Relaxed surfaces of Y2Ga7 (C2/m)

Miller indices refer to the conventional cell with roughly a = 8.4 Å, b = 8.3 Å, c = 10.7 Å, beta = 101.4°. A slab's termination, or an adsorbate's site, needn't be the most stable one. Unless it was free, the lattice is the bulk crystal's, which may come from another functional.

A (112) slab (42 Ga and 12 Y atoms), relaxed in r2SCAN with the first 20 atoms held:
54
Lattice="5.7978 0 0 1.2712 16.7198 0 0 0 26.5158" pbc="T T F"
Y 5.575 2.372 11.31
Y 2.429 13.48 11.428
Ga 5.281 14.084 12.217
Ga 3.988 4.917 12.272
Ga 1.417 4.975 12.298
Ga 6.757 16.041 12.264
Ga 2.401 10.521 12.427
Ga 3.942 8.45 12.525
Ga 0.796 8.458 12.453
Y 2.624 0.181 13.192
Y 5.296 11.274 13.324
Ga 3.978 3.004 13.991
Ga 5.519 0.933 14.089
Ga 1.326 2.996 14.063
Ga 0.705 6.48 14.218
Ga 3.932 6.538 14.244
Ga 2.434 12.133 14.252
Ga 3.91 14.09 14.298
Y 6.762 14.694 15.088
Y 2.345 9.083 15.206
Y 1.247 1.192 7.877
Ga 5.739 3.692 8.209
Ga 2.459 14.986 8.348
Ga 4.13 1.868 8.415
Ga 6.595 13.229 8.927
Ga 4.128 13.22 9.011
Y 2.628 4.434 9.44
Ga 2.411 9.231 9.483
Y 5.38 15.883 9.531
Ga 5.469 9.006 9.779
Ga 5.509 5.18 10.113
Ga 3.909 7.113 10.31
Ga 3.905 11.098 10.34
Ga 1.39 7.041 10.44
Ga 6.561 11.225 10.42
Ga 2.675 1.747 10.542
Ga 2.525 16.426 10.459
Ga 5.245 9.707 15.974
Ga 1.359 0.229 16.096
Ga 0.732 4.413 16.076
Ga 6.666 11.748 16.057
Ga 4.014 0.356 16.176
Ga 4.01 4.341 16.206
Ga 2.411 6.274 16.403
Ga 2.451 2.449 16.737
Ga 5.509 2.224 17.033
Y 3.811 12.291 16.984
Y 5.291 7.02 17.076
Ga 5.064 14.953 17.505
Ga 2.596 14.945 17.589
Ga 3.79 9.586 18.1
Ga 6.732 13.188 18.168
Ga 2.181 7.762 18.307
Y 0.875 10.262 18.638

A (001) slab (28 Ga and 8 Y atoms), relaxed in r2SCAN with the first 14 atoms held:
36
Lattice="5.7978 0 0 0.1682 11.5945 0 0 0 26.3032" pbc="T T F"
Ga 2.401 2.366 11.42
Ga 2.485 8.164 11.42
Y 5.296 2.353 12.591
Y 2.429 5.261 12.591
Y 5.38 8.15 12.591
Y 2.513 11.059 12.591
Ga 5.281 5.205 13.583
Ga 5.365 11.003 13.583
Ga 2.434 2.399 13.855
Ga 2.518 8.196 13.855
Ga 0.875 0.862 14.894
Ga 0.959 6.66 14.894
Ga 3.91 3.853 15.165
Ga 3.994 9.651 15.165
Ga 2.815 8.407 7.66
Ga 5.313 10.792 7.798
Ga 5.692 8.122 8.014
Ga 2.773 11.125 8.677
Ga 0.908 1.129 9.728
Ga 1.159 6.519 9.732
Ga 3.854 6.711 9.653
Ga 1.065 3.779 9.874
Ga 1.006 9.656 10.041
Ga 4.157 9.404 10.054
Ga 5.129 5.086 11.11
Ga 5.113 11.457 11.095
Y 0.95 3.824 15.908
Y 1.039 9.608 16.03
Y 3.818 0.789 16.069
Y 3.921 6.831 16.07
Ga 0.89 0.736 17.433
Ga 1.02 6.878 17.417
Ga 5.06 2.597 18.04
Ga 2.665 5.016 18.033
Ga 2.545 2.511 18.097
Ga 5.17 5.105 18.122
